Relaxed surfaces of Mo3GaSi5 (I4mm)

Miller indices refer to the conventional cell with roughly a = 3.2 Å, c = 24.0 Å. A slab's termination, or an adsorbate's site, needn't be the most stable one. Unless it was free, the lattice is the bulk crystal's, which may come from another functional.

A (001) slab (1 Ga, 3 Mo and 5 Si atoms), relaxed in r2SCAN with the first 3 atoms held:
9
Lattice="3.203 0 0 0 3.203 0 0 0 25.191" pbc="T T F"
Si 1.602 1.602 11.245
Mo 0 0 12.542
Si 1.602 1.602 13.858
Si 0 0 7.459
Mo 1.602 1.602 8.656
Si 0 0 9.948
Si 0 0 15.184
Mo 1.602 1.602 16.42
Ga 0 0 17.811
